Relaxed point defects in InNaSSe (R3m)

Each is one defect in a periodic cell, named by the atoms that it adds and removes. Nearby atoms may have rearranged, and its site needn't be the most stable one. Unless it was free, the lattice is the bulk crystal's, which may come from another functional.

S in place of one In atom (In11Na12S13Se12, charge +1), relaxed in r2SCAN:
48
Lattice="-7.8197 2.2574 -6.8016 -1.9549 -7.9008 -6.8016 -9.7747 1.1287 6.8016" pbc="T T T"
S -9.758 -5.642 -12.989
Na -9.777 -3.309 -9.941
S -5.793 -5.651 -8.206
S -9.714 -5.613 -8.206
S -11.803 -2.318 -8.244
S -7.781 -2.195 -8.208
In -15.601 -4.62 -6.897
In -9.883 -1.113 -6.912
In -11.725 -4.516 -6.775
In -7.795 -4.507 -6.781
In -13.758 -1.172 -6.737
Se -5.857 -3.385 -5.259
Se -3.755 -6.891 -5.222
Se -7.729 -6.799 -5.246
Se -17.792 -3.501 -5.183
Se -13.803 -3.442 -5.218
Se -9.749 -3.299 -5.248
Se -11.778 -0.033 -5.246
Se -7.838 0.19 -5.219
Na -3.968 -2.295 -3.257
Na -11.727 -2.235 -3.273
Na -13.673 1.12 -3.274
Na -13.616 -5.69 -3.156
Na -9.816 -5.658 -3.189
Na -5.956 -5.602 -3.189
Na -7.84 -2.354 -3.182
Na -15.57 -2.226 -3.154
Na -9.807 1.117 -3.184
Na -5.798 1.083 -3.143
S -11.702 -4.37 -1.464
S -2.113 -1.227 -1.496
S -13.615 -1.091 -1.482
S -9.74 -1.054 -1.454
S -15.506 2.207 -1.456
S -11.651 2.252 -1.456
S -7.87 -4.547 -1.399
S -5.95 -1.167 -1.445
In -13.607 -3.322 -0.099
In -9.838 -3.303 -0.1
In -3.941 -0.108 -0.11
In -15.542 0.027 -0.098
In -11.698 0.017 0.034
In -7.811 -0.003 0.027
Se -11.743 -2.255 1.577
Se -7.924 -2.34 1.583
Se -13.682 1.107 1.581
Se -9.734 1.146 1.591
Na -9.773 -1.056 3.645

Se in place of one Na atom (In12Na11S12Se13, charge +1), loosely relaxed in r2SCAN:
48
Lattice="-7.8197 2.2574 -6.8016 -1.9549 -7.9008 -6.8016 -9.7747 1.1287 6.8016" pbc="T T T"
Na -9.785 -3.387 -10.035
S -7.799 -2.267 -8.256
S -11.77 -2.241 -8.278
S -5.93 -5.707 -8.14
S -9.779 -5.649 -8.13
In -3.904 -4.558 -6.762
In -11.752 -4.399 -6.761
In -7.854 -4.407 -6.76
In -9.763 -1.08 -6.837
In -15.644 -4.542 -6.744
In -5.889 -1.166 -6.656
In -7.761 2.225 -6.74
Se -9.82 -3.167 -5.292
Se -11.811 0.113 -5.29
Se -3.972 -6.801 -5.221
Se -17.595 -3.394 -5.183
Se -5.857 -3.4 -5.196
Se -13.742 -3.331 -5.205
Se -7.854 0.022 -5.152
Se -8 -6.644 -5.024
Se -9.821 -5.961 -3.69
Na -3.882 -2.284 -3.261
Na -5.878 1.136 -3.261
Na -5.858 -5.659 -3.187
Na -13.718 -5.569 -3.193
Na -15.699 -2.261 -3.241
Na -11.735 -2.324 -3.243
Na -7.861 -2.302 -3.241
Na -13.732 1.121 -3.2
Na -9.798 1.125 -3.24
S -13.736 -1.232 -1.494
S -1.851 -1.156 -1.504
S -5.85 -1.073 -1.469
S -11.737 -4.565 -1.393
S -7.812 -4.513 -1.411
S -9.828 -1.083 -1.428
S -11.686 2.206 -1.343
S -15.581 2.06 -1.235
In -3.747 -0.097 -0.161
In -11.912 -0.13 -0.145
In -7.831 -0.045 -0.117
In -9.775 -3.434 -0.007
In -5.889 -3.375 -0.009
Se -11.695 -2.242 1.544
Se -7.854 -2.166 1.516
Se -13.547 1.079 1.631
Se -9.69 1.303 1.766
Na -9.681 -1.124 3.576

Se in place of one Na atom (In12Na11S12Se13, charge +3), loosely relaxed in r2SCAN:
48
Lattice="-7.8197 2.2574 -6.8016 -1.9549 -7.9008 -6.8016 -9.7747 1.1287 6.8016" pbc="T T T"
Na -9.784 -3.395 -10.067
S -5.932 -5.678 -8.172
S -11.636 -2.261 -8.173
S -7.886 -2.301 -8.175
S -9.782 -5.642 -7.994
In -9.756 -0.931 -6.974
In -15.671 -4.518 -6.815
In -11.818 -4.485 -6.805
In -7.771 -4.489 -6.792
In -3.913 -4.545 -6.752
In -13.696 -1.138 -6.759
In -5.894 -1.117 -6.748
Se -3.989 -6.814 -5.255
Se -11.709 0.007 -5.291
Se -7.898 -0.037 -5.257
Se -17.628 -3.407 -5.231
Se -13.691 -3.413 -5.239
Se -5.908 -3.411 -5.219
Se -7.965 -6.709 -4.888
Se -9.804 -3.549 -4.886
Se -9.799 -5.652 -3.784
Na -15.725 -2.297 -3.265
Na -3.906 -2.261 -3.303
Na -5.881 1.127 -3.273
Na -5.794 -5.628 -3.172
Na -13.756 -5.549 -3.219
Na -11.817 -2.219 -3.196
Na -7.767 -2.207 -3.175
Na -13.687 1.046 -3.208
Na -9.777 1.125 -3.241
S -1.869 -1.082 -1.592
S -13.817 -1.203 -1.487
S -11.744 -4.49 -1.435
S -7.767 -4.481 -1.412
S -9.803 -1.051 -1.386
S -5.818 -1.045 -1.377
S -15.614 2.227 -1.433
S -11.672 2.193 -1.382
In -11.95 -0.129 -0.169
In -3.728 -0.087 -0.172
In -11.669 -6.738 -0.037
In -9.792 -3.415 -0.017
In -7.836 -0.082 -0.016
Se -11.72 -2.206 1.543
Se -13.632 1.107 1.547
Se -7.838 -2.235 1.551
Se -9.664 1.194 1.927
Na -9.719 -1.245 3.58

Se in place of one Na atom (In12Na11S12Se13, charge -1), loosely relaxed in r2SCAN:
48
Lattice="-7.8197 2.2574 -6.8016 -1.9549 -7.9008 -6.8016 -9.7747 1.1287 6.8016" pbc="T T T"
In -9.797 -5.63 -13.514
Na -9.843 -3.429 -10.022
S -9.798 -5.759 -8.36
S -5.84 -5.665 -8.3
S -11.787 -2.269 -8.278
S -7.819 -2.248 -8.34
In -11.814 -4.619 -6.902
In -7.797 -4.596 -6.946
In -9.78 -1.116 -6.892
In -3.929 -4.528 -6.733
In -13.654 -1.153 -6.692
In -15.7 -4.606 -6.642
Se -9.818 -3.501 -5.547
Se -7.808 -6.853 -5.348
Se -5.905 -3.393 -5.317
Se -7.883 -0.041 -5.254
Se -13.668 -3.444 -5.184
Se -11.698 -0.085 -5.205
Se -3.993 -6.81 -5.148
Se -17.663 -3.441 -5.073
Na -6.137 -5.591 -3.26
Se -8.986 -4.307 -3.286
Na -13.581 -5.664 -3.227
Na -11.528 -2.468 -3.222
Na -15.586 -2.28 -3.237
Na -3.936 -2.306 -3.227
Na -7.688 -1.957 -3.228
Na -9.84 1.079 -3.239
Na -5.842 1.071 -3.232
Na -13.736 1.173 -3.231
S -11.788 2.24 -1.454
S -9.761 -1.18 -1.375
S -5.84 -1.218 -1.429
S -13.628 -1.119 -1.442
S -1.964 -1.108 -1.431
S -11.817 -4.506 -1.261
S -15.655 2.234 -1.346
S -7.869 -4.618 -1.124
In -15.646 -0.011 -0.042
In -11.722 -0.038 0.035
In -7.84 -0.033 0.022
In -3.918 -0.034 0.028
In -9.835 -3.414 0.16
Se -9.814 1.1 1.539
Se -13.705 1.064 1.635
Se -11.754 -2.263 1.676
Se -7.821 -2.275 1.652
Na -9.737 -1.049 3.571

Se in place of one Na atom (In12Na11S12Se13, charge +2, atomic moments summing to 0.7 μB), loosely relaxed in r2SCAN:
48
Lattice="-7.8197 2.2574 -6.8016 -1.9549 -7.9008 -6.8016 -9.7747 1.1287 6.8016" pbc="T T T"
Na -9.783 -3.392 -10.048
S -7.832 -2.272 -8.232
S -11.71 -2.232 -8.237
S -9.778 -5.663 -8.054
S -5.946 -5.7 -8.135
In -19.507 -4.514 -6.796
In -15.646 -4.523 -6.785
In -3.918 -4.547 -6.753
In -11.76 -4.417 -6.775
In -7.826 -4.425 -6.764
In -9.766 -1.068 -6.83
In -5.883 -1.149 -6.733
Se -11.777 0.083 -5.279
Se -3.974 -6.797 -5.23
Se -17.609 -3.399 -5.216
Se -13.719 -3.366 -5.222
Se -5.883 -3.399 -5.204
Se -9.808 -3.288 -5.201
Se -7.847 0.008 -5.22
Se -8.005 -6.702 -4.921
Se -9.808 -5.818 -3.695
Na -15.71 -2.285 -3.253
Na -3.884 -2.273 -3.27
Na -5.882 1.132 -3.259
Na -13.747 -5.571 -3.195
Na -5.828 -5.645 -3.183
Na -11.758 -2.281 -3.236
Na -7.826 -2.265 -3.227
Na -13.701 1.065 -3.196
Na -9.774 1.127 -3.245
S -13.772 -1.217 -1.5
S -1.862 -1.14 -1.519
S -11.751 -4.519 -1.415
S -7.795 -4.501 -1.42
S -9.818 -1.069 -1.414
S -5.84 -1.067 -1.43
S -15.594 2.164 -1.357
S -11.654 2.205 -1.348
In -11.925 -0.126 -0.161
In -3.734 -0.1 -0.159
In -7.829 -0.077 -0.069
In -9.784 -3.424 -0.019
In -5.881 -3.379 0.006
Se -11.706 -2.223 1.534
Se -7.852 -2.212 1.534
Se -13.601 1.094 1.574
Se -9.667 1.245 1.878
Na -9.729 -1.195 3.579

Se in place of one In atom (In11Na12S12Se13, charge +1), loosely relaxed in r2SCAN:
48
Lattice="-7.8197 2.2574 -6.8016 -1.9549 -7.9008 -6.8016 -9.7747 1.1287 6.8016" pbc="T T T"
Se -9.772 -5.646 -13.439
Na -9.783 -3.365 -9.992
S -9.749 -5.63 -8.212
S -5.836 -5.633 -8.221
S -11.749 -2.27 -8.229
S -7.792 -2.239 -8.216
In -15.617 -4.552 -6.805
In -11.731 -4.516 -6.768
In -7.82 -4.521 -6.77
In -13.71 -1.143 -6.754
In -9.804 -1.128 -6.833
Se -3.827 -6.836 -5.265
Se -11.735 -0.009 -5.251
Se -7.828 0.103 -5.264
Se -7.782 -6.796 -5.218
Se -17.715 -3.461 -5.242
Se -13.74 -3.405 -5.205
Se -5.88 -3.399 -5.217
Se -9.772 -3.349 -5.22
Na -11.734 -2.24 -3.255
Na -13.66 1.114 -3.255
Na -13.662 -5.658 -3.224
Na -9.783 -5.655 -3.234
Na -5.922 -5.624 -3.183
Na -7.829 -2.326 -3.186
Na -3.94 -2.279 -3.239
Na -15.59 -2.229 -3.186
Na -9.785 1.118 -3.202
Na -5.848 1.104 -3.192
S -11.717 -4.504 -1.408
S -7.844 -4.531 -1.396
S -13.647 -1.107 -1.441
S -9.757 -1.109 -1.434
S -5.884 -1.142 -1.433
S -1.971 -1.139 -1.441
S -15.62 2.263 -1.404
S -11.701 2.265 -1.437
In -13.669 -3.361 -0.016
In -9.792 -3.354 -0.003
In -15.605 -0.004 -0.013
In -11.711 0.01 0.03
In -7.816 -0.002 0.031
In -3.923 -0.03 -0.032
Se -11.746 -2.268 1.574
Se -7.863 -2.295 1.597
Se -13.698 1.115 1.573
Se -9.765 1.127 1.584
Na -9.773 -1.107 3.585

Na in place of one S atom (In12Na13S11Se12, charge +1), loosely relaxed in r2SCAN:
48
Lattice="-7.8197 2.2574 -6.8016 -1.9549 -7.9008 -6.8016 -9.7747 1.1287 6.8016" pbc="T T T"
Na -10.083 -2.959 -10.207
Na -8.686 -5.084 -8.943
S -11.794 -2.044 -8.297
S -6.001 -5.608 -8.136
S -7.892 -2.397 -8.136
In -11.414 -4.729 -7.197
In -15.594 -4.538 -6.779
In -3.896 -4.497 -6.769
In -13.696 -1.221 -6.751
In -9.875 -1.147 -6.742
In -7.867 2.241 -6.708
In -7.646 -4.284 -6.261
Se -13.534 -3.525 -5.375
Se -7.922 -6.716 -5.22
Se -3.989 -6.739 -5.185
Se -11.825 0.02 -5.213
Se -7.88 -0.04 -5.217
Se -17.685 -3.478 -5.051
Se -9.81 -3.358 -5.123
Se -5.701 -3.252 -5.023
Na -5.663 0.645 -3.515
Na -15.544 -2.376 -3.271
Na -9.941 1.071 -3.277
Na -9.875 -5.65 -3.223
Na -13.64 -5.631 -3.235
Na -11.774 -2.275 -3.225
Na -7.884 -2.265 -3.172
Na -3.811 -2.124 -3.161
Na -13.79 1.104 -3.226
Na -5.91 -5.664 -3.145
S -11.888 2.179 -1.58
S -11.751 -4.534 -1.371
S -7.91 -4.534 -1.366
S -13.748 -1.181 -1.442
S -9.756 -1.115 -1.44
S -1.976 -1.078 -1.375
S -6.003 -1.015 -1.366
S -15.691 2.273 -1.377
In -11.694 0.048 -0.111
In -15.63 0.041 -0.001
In -9.814 -3.449 0.069
In -3.975 0.02 0.056
In -7.909 -0.211 0.213
Se -11.696 -2.18 1.499
Se -13.589 1.095 1.504
Se -9.774 1.05 1.563
Se -7.841 -2.409 1.668
Na -9.791 -1.114 3.611

Na in place of one S atom (In12Na13S11Se12, charge +3), loosely relaxed in r2SCAN:
48
Lattice="-7.8197 2.2574 -6.8016 -1.9549 -7.9008 -6.8016 -9.7747 1.1287 6.8016" pbc="T T T"
Na -9.796 -3.049 -10.242
S -5.908 -5.604 -8.188
S -11.715 -2.325 -8.228
S -7.819 -2.336 -8.192
Na -9.759 -5.588 -7.965
In -15.734 -4.511 -6.768
In -9.762 -1.129 -6.778
In -7.851 2.235 -6.746
In -12.095 -4.319 -6.584
In -7.45 -4.305 -6.498
Se -7.914 -6.741 -5.379
Se -9.795 -3.481 -5.362
Se -11.832 -0.058 -5.303
Se -3.928 -6.766 -5.202
Se -7.82 -0.033 -5.21
Se -17.697 -3.443 -5.138
Se -13.855 -3.352 -5.087
Se -5.662 -3.27 -5.075
Na -10.033 0.976 -3.471
Na -5.581 0.949 -3.438
Na -9.785 -5.648 -3.258
Na -5.873 -5.639 -3.26
Na -7.819 -2.273 -3.258
Na -13.638 -5.66 -3.209
Na -11.745 -2.282 -3.225
Na -3.809 -2.202 -3.17
Na -13.719 1.134 -3.228
Na -15.712 -2.302 -3.12
S -13.69 -1.126 -1.452
S -9.681 -1.082 -1.503
S -11.643 2.32 -1.502
S -11.703 -4.523 -1.433
S -7.834 -4.528 -1.39
S -5.909 -1.082 -1.441
S -1.95 -1.127 -1.416
S -15.644 2.284 -1.441
In -11.687 0.026 -0.14
In -9.813 -3.466 0.039
In -13.589 -3.373 0.006
In -5.915 -3.409 -0.02
In -3.899 0.01 0.021
In -15.577 0.077 0.004
In -7.831 -0.406 0.193
Se -9.683 1.18 1.347
Se -11.658 -2.157 1.495
Se -13.559 1.142 1.49
Se -7.875 -2.41 1.706
Na -9.768 -1.088 3.594

Na in place of one S atom (In12Na13S11Se12, charge -1), loosely relaxed in r2SCAN:
48
Lattice="-7.8197 2.2574 -6.8016 -1.9549 -7.9008 -6.8016 -9.7747 1.1287 6.8016" pbc="T T T"
Na -9.431 -2.869 -10.111
Na -10.602 -5.145 -8.981
S -7.708 -1.892 -8.281
S -5.572 -5.803 -8.227
S -11.533 -2.517 -8.183
In -8.016 -4.696 -7.027
In -3.923 -4.558 -6.706
In -15.684 -4.498 -6.705
In -9.685 -1.199 -6.73
In -5.82 -1.162 -6.719
In -7.814 2.225 -6.635
In -11.922 -4.335 -6.311
Se -5.948 -3.464 -5.291
Se -11.809 -0.135 -5.284
Se -7.713 -6.88 -5.117
Se -17.61 -3.386 -5.053
Se -13.905 -3.262 -5.084
Se -7.772 -0.011 -5.064
Se -3.814 -6.847 -4.979
Se -9.826 -3.343 -5.037
Na -10.069 0.635 -3.383
Na -3.871 -2.368 -3.268
Na -13.618 -5.765 -3.161
Na -9.68 -5.669 -3.242
Na -5.862 -5.653 -3.237
Na -11.864 -2.393 -3.152
Na -7.782 -2.282 -3.156
Na -5.627 1.018 -3.17
Na -13.743 1.091 -3.24
Na -15.704 -2.241 -3.028
S -5.644 -1.3 -1.552
S -9.969 -1.324 -1.532
S -7.765 -4.564 -1.383
S -13.681 -1.085 -1.422
S -11.494 2.279 -1.375
S -11.675 -4.599 -1.295
S -1.912 -1.164 -1.277
S -15.568 2.341 -1.329
In -7.771 0.278 -0.301
In -9.792 -3.383 0.049
In -5.99 -3.28 0.025
In -11.639 0.014 -0.047
In -3.885 -0.023 0.104
Se -7.916 -2.1 1.458
Se -13.627 1.129 1.55
Se -11.779 -2.176 1.557
Se -9.83 1.218 1.682
Na -9.69 -0.923 3.585

Na in place of one S atom (In12Na13S11Se12, charge -3), relaxed in r2SCAN:
48
Lattice="-7.8197 2.2574 -6.8016 -1.9549 -7.9008 -6.8016 -9.7747 1.1287 6.8016" pbc="T T T"
In -9.774 -5.641 -13.384
Na -9.616 -2.825 -10.015
Na -9.955 -5.598 -9.447
S -11.652 -2.046 -8.36
S -5.537 -5.782 -8.233
S -7.759 -1.887 -8.237
In -8.067 -4.656 -6.972
In -11.497 -4.621 -6.87
In -15.601 -4.538 -6.774
In -3.936 -4.506 -6.709
In -9.785 -1.164 -6.69
In -5.862 -1.148 -6.697
Se -13.709 -3.406 -5.309
Se -5.956 -3.44 -5.269
Se -11.856 -0.074 -5.225
Se -7.698 -6.828 -5.048
Se -17.61 -3.376 -4.98
Se -9.74 -3.232 -5
Se -3.833 -6.8 -4.93
Se -7.8 0.082 -4.946
Na -9.751 -5.637 -3.294
Na -3.871 -2.245 -3.31
Na -10.276 0.767 -3.261
Na -13.88 1.071 -3.259
Na -13.558 -5.692 -3.197
Na -5.828 -5.651 -3.152
Na -11.881 -2.417 -3.245
Na -15.625 -2.242 -3.187
Na -5.408 0.98 -3.191
Na -7.796 -2.22 -3.13
S -10.032 -1.311 -1.557
S -5.637 -1.2 -1.553
S -11.981 2.105 -1.571
S -7.832 -4.538 -1.426
S -13.735 -1.152 -1.42
S -11.663 -4.589 -1.277
S -15.657 2.362 -1.271
S -1.901 -1.104 -1.196
In -7.807 0.254 -0.193
In -5.849 -3.386 -0.093
In -9.775 -3.368 0.038
In -11.647 0.047 -0.043
In -3.933 0.004 0.114
Se -7.841 -2.235 1.449
Se -11.765 -2.194 1.541
Se -13.656 1.087 1.564
Se -9.879 1.055 1.778
Na -9.71 -0.987 3.608

Na in place of one S atom (In12Na13S11Se12, charge +2, atomic moments summing to 0.4 μB), loosely relaxed in r2SCAN:
48
Lattice="-7.8197 2.2574 -6.8016 -1.9549 -7.9008 -6.8016 -9.7747 1.1287 6.8016" pbc="T T T"
Na -10.081 -2.948 -10.282
Na -8.711 -5.038 -8.972
S -7.88 -2.401 -8.156
S -11.77 -2.252 -8.217
S -6.015 -5.617 -8.145
In -11.796 -4.526 -6.811
In -13.73 -1.163 -6.752
In -15.674 -4.524 -6.748
In -9.819 -1.155 -6.748
In -7.86 2.237 -6.711
In -7.584 -4.355 -6.306
Se -7.901 -6.763 -5.225
Se -3.979 -6.761 -5.209
Se -13.689 -3.437 -5.218
Se -9.807 -3.433 -5.202
Se -7.852 -0.057 -5.219
Se -11.796 -0.025 -5.234
Se -17.705 -3.459 -5.045
Se -5.683 -3.277 -5.038
Na -5.639 0.647 -3.506
Na -9.931 1.046 -3.316
Na -13.668 -5.661 -3.201
Na -9.843 -5.674 -3.21
Na -5.915 -5.666 -3.191
Na -15.623 -2.278 -3.227
Na -11.752 -2.29 -3.222
Na -7.861 -2.288 -3.195
Na -13.736 1.122 -3.218
Na -3.822 -2.191 -3.13
S -13.728 -1.156 -1.457
S -9.757 -1.133 -1.49
S -11.755 2.264 -1.508
S -11.742 -4.539 -1.381
S -7.892 -4.548 -1.351
S -5.93 -1.11 -1.401
S -1.966 -1.123 -1.384
S -15.671 2.265 -1.384
In -11.688 0.024 -0.136
In -13.647 -3.373 0.011
In -15.612 0.029 0.002
In -9.811 -3.427 0.062
In -7.88 -0.141 0.086
In -3.957 -0.009 0.055
Se -11.693 -2.151 1.49
Se -13.569 1.105 1.482
Se -9.768 1.119 1.496
Se -7.863 -2.306 1.626
Na -9.783 -1.11 3.609

Na in place of one S atom (In12Na13S11Se12, charge -2, atomic moments summing to 0.7 μB), relaxed in r2SCAN:
48
Lattice="-7.8197 2.2574 -6.8016 -1.9549 -7.9008 -6.8016 -9.7747 1.1287 6.8016" pbc="T T T"
In -9.778 -5.646 -13.399
Na -9.613 -2.828 -10.02
Na -9.904 -5.622 -9.508
S -11.677 -2.168 -8.297
S -5.533 -5.786 -8.231
S -7.764 -1.879 -8.243
In -8.043 -4.643 -7.041
In -11.584 -4.594 -6.789
In -15.619 -4.531 -6.753
In -3.932 -4.509 -6.71
In -9.758 -1.143 -6.689
In -5.863 -1.147 -6.706
Se -13.701 -3.411 -5.295
Se -5.965 -3.439 -5.289
Se -11.847 -0.075 -5.243
Se -7.744 -6.829 -5.099
Se -9.792 -3.29 -5.074
Se -17.605 -3.39 -4.981
Se -7.805 0.066 -4.96
Se -3.84 -6.801 -4.947
Na -9.744 -5.639 -3.266
Na -3.913 -2.283 -3.281
Na -10.265 0.785 -3.282
Na -13.555 -5.692 -3.19
Na -5.861 -5.633 -3.196
Na -11.856 -2.388 -3.221
Na -7.81 -2.261 -3.172
Na -15.628 -2.243 -3.156
Na -5.372 0.966 -3.198
Na -13.824 1.103 -3.229
S -9.965 -1.27 -1.535
S -5.715 -1.193 -1.52
S -11.865 2.177 -1.519
S -7.835 -4.54 -1.408
S -13.713 -1.133 -1.424
S -11.657 -4.574 -1.276
S -15.639 2.354 -1.276
S -1.927 -1.113 -1.225
In -5.878 -3.385 -0.066
In -11.663 0.031 -0.053
In -7.83 0.239 -0.138
In -9.772 -3.37 0.049
In -3.921 0.01 0.114
Se -11.764 -2.189 1.544
Se -7.848 -2.21 1.468
Se -13.643 1.074 1.553
Se -9.873 1.091 1.745
Na -9.717 -0.97 3.605

Na in place of one Se atom (In12Na13S12Se11, charge +1), loosely relaxed in r2SCAN:
48
Lattice="-7.8197 2.2574 -6.8016 -1.9549 -7.9008 -6.8016 -9.7747 1.1287 6.8016" pbc="T T T"
Na -8.923 -5.221 -11.123
Na -9.938 -2.911 -9.852
S -9.63 -5.483 -8.429
S -7.778 -2.159 -8.252
S -5.791 -5.631 -8.242
S -11.811 -2.214 -8.166
In -15.507 -4.507 -6.9
In -7.792 -4.479 -6.87
In -11.697 -4.473 -6.839
In -9.794 -1.114 -6.761
In -13.736 -1.133 -6.67
Se -7.866 -6.757 -5.319
Se -3.795 -6.766 -5.263
Se -9.746 -3.354 -5.279
Se -5.875 -3.369 -5.273
Se -7.75 0.14 -5.309
Se -13.709 -3.389 -5.177
Se -11.695 0.023 -5.198
Na -13.646 -5.611 -3.294
Na -5.908 -5.607 -3.27
Na -3.973 -2.299 -3.342
Na -13.679 1.149 -3.288
Na -9.735 -5.567 -3.247
Na -7.868 -2.268 -3.196
Na -15.494 -2.173 -3.17
Na -11.625 -2.245 -3.189
Na -9.787 1.166 -3.248
Na -5.535 0.752 -2.976
S -2.08 -1.193 -1.558
S -9.706 -0.938 -1.545
S -15.622 2.344 -1.457
S -11.687 2.306 -1.494
S -11.71 -4.552 -1.44
S -7.825 -4.533 -1.362
S -5.865 -1.228 -1.371
S -13.62 -1.071 -1.431
In -11.597 -0.004 -0.084
In -13.613 -3.346 0.001
In -7.862 -0.086 -0.033
In -15.591 0.033 -0.016
In -3.933 -0.001 0.066
In -9.716 -4.13 0.659
Se -11.686 -2.208 1.536
Se -13.695 1.239 1.518
Se -9.726 1.208 1.491
Se -7.834 -2.258 1.638
Na -9.731 -1.085 3.481
In -9.966 1.051 6.423

Na in place of one Se atom (In12Na13S12Se11, charge +3), loosely relaxed in r2SCAN:
48
Lattice="-7.8197 2.2574 -6.8016 -1.9549 -7.9008 -6.8016 -9.7747 1.1287 6.8016" pbc="T T T"
Na -9.997 -3.24 -9.819
S -9.69 -5.59 -8.256
S -5.842 -5.653 -8.212
S -7.818 -2.23 -8.209
S -11.827 -2.272 -8.134
In -15.368 -4.674 -7.041
In -11.683 -4.514 -6.763
In -7.81 -4.511 -6.771
In -3.917 -4.524 -6.747
In -13.719 -1.153 -6.651
In -9.814 -1.167 -6.738
In -5.874 -1.133 -6.748
Se -3.772 -6.796 -5.258
Na -17.557 -3.367 -5.292
Se -7.765 0.135 -5.254
Se -7.829 -6.794 -5.194
Se -13.863 -3.439 -5.171
Se -9.792 -3.385 -5.194
Se -5.876 -3.396 -5.21
Se -11.717 0.005 -5.19
Na -5.869 -5.629 -3.265
Na -7.808 -2.269 -3.266
Na -4.005 -2.316 -3.259
Na -11.741 -2.246 -3.266
Na -13.676 1.103 -3.268
Na -9.695 1.174 -3.322
Na -13.713 -5.655 -3.241
Na -9.763 -5.638 -3.243
Na -15.422 -2.13 -2.978
Na -5.848 0.86 -3.015
S -2.097 -1.214 -1.536
S -9.73 -0.993 -1.528
S -11.589 2.227 -1.531
S -11.645 -4.549 -1.356
S -15.626 2.345 -1.361
S -7.905 -4.566 -1.306
S -5.925 -1.209 -1.334
S -13.588 -1.076 -1.335
In -0.269 -0.157 -0.279
In -9.777 -3.073 -0.237
In -7.794 0.042 0.034
In -11.698 0.017 0.072
In -3.962 -0.016 0.062
Se -11.672 -2.362 1.576
Se -7.952 -2.392 1.622
Se -9.772 1.129 1.561
Se -13.745 1.229 1.569
Na -9.785 -1.15 3.559

Na in place of one Se atom (In12Na13S12Se11, charge -1), relaxed in r2SCAN:
48
Lattice="-7.8197 2.2574 -6.8016 -1.9549 -7.9008 -6.8016 -9.7747 1.1287 6.8016" pbc="T T T"
Na -9.995 -3.279 -10.019
S -6.023 -5.555 -8.477
S -9.781 -5.616 -8.348
S -7.861 -2.218 -8.333
S -11.787 -2.251 -8.18
In -15.476 -4.638 -7.215
In -7.833 -4.487 -6.917
In -11.703 -4.509 -6.832
In -9.797 -1.074 -6.798
In -13.788 -1.163 -6.703
In -19.326 -4.304 -6.566
Se -5.883 -3.358 -5.38
Se -7.863 -6.73 -5.335
Se -9.821 -3.418 -5.296
Se -4.105 -6.665 -5.206
Se -13.909 -3.416 -5.239
Se -11.744 -0.045 -5.195
Se -7.871 -0.222 -5.126
Na -16.788 -3.836 -4.513
Na -5.859 -5.568 -3.315
Na -9.726 1.071 -3.327
Na -13.558 1.165 -3.337
Na -13.747 -5.667 -3.193
Na -9.879 -5.6 -3.178
Na -7.895 -2.386 -3.212
Na -11.683 -2.199 -3.242
Na -3.975 -2.22 -3.197
Na -6.1 0.707 -3.066
Na -15.363 -1.874 -3.009
S -7.722 -4.624 -1.57
S -11.928 -4.356 -1.598
S -15.474 2.158 -1.633
S -11.552 2.18 -1.517
S -5.877 -1.23 -1.362
S -2.001 -1.113 -1.403
S -13.58 -0.99 -1.358
S -9.72 -1.185 -1.325
In -13.661 -3.359 -0.032
In -3.906 -0.03 0.016
In -15.681 0.095 -0.005
In -11.643 -0.065 0.062
In -7.863 -0.051 0.069
In -9.863 -3.697 0.311
Se -9.824 1.19 1.588
Se -13.832 1.36 1.562
Se -7.743 -2.181 1.726
Se -11.874 -2.138 1.733
Na -9.816 -1.075 3.566

Na in place of one Se atom (In12Na13S12Se11, charge -3), relaxed in r2SCAN:
48
Lattice="-7.8197 2.2574 -6.8016 -1.9549 -7.9008 -6.8016 -9.7747 1.1287 6.8016" pbc="T T T"
Na -9.977 -3.342 -10.022
S -6.051 -5.543 -8.517
S -9.817 -5.649 -8.294
S -7.932 -2.269 -8.341
S -11.772 -2.254 -8.191
In -15.759 -4.484 -7.224
In -7.862 -4.487 -6.93
In -13.833 -1.19 -6.751
In -9.802 -1.092 -6.806
In -11.822 -4.474 -6.746
In -19.191 -4.324 -6.642
Se -5.886 -3.367 -5.457
Se -7.847 -6.708 -5.319
Se -9.819 -3.427 -5.282
Se -4.07 -6.675 -5.237
Se -11.735 -0.019 -5.207
Se -7.883 -0.173 -5.143
Se -13.657 -3.266 -5.05
Na -16.433 -4.009 -4.539
Na -5.839 -5.601 -3.315
Na -7.928 -2.231 -3.268
Na -9.773 1.088 -3.279
Na -13.54 1.17 -3.301
Na -13.742 -5.693 -3.185
Na -9.829 -5.616 -3.162
Na -4.004 -2.283 -3.187
Na -11.659 -2.18 -3.203
Na -15.422 -1.794 -2.978
Na -6.116 0.747 -3.048
S -7.647 -4.355 -1.782
S -15.707 1.923 -1.826
S -11.927 -4.39 -1.63
S -11.576 2.203 -1.47
S -2.018 -1.139 -1.41
S -13.549 -1.008 -1.369
S -5.872 -1.183 -1.335
S -9.753 -1.123 -1.297
In -13.612 -3.361 -0.046
In -3.896 -0.047 0.018
In -15.628 0.146 0.013
In -11.714 0.013 0.128
In -7.877 -0.03 0.08
In -9.761 -3.715 0.266
Se -9.816 1.185 1.64
Se -11.87 -2.202 1.712
Se -7.719 -2.159 1.716
Se -13.808 1.08 1.792
Na -9.946 -1.162 3.499
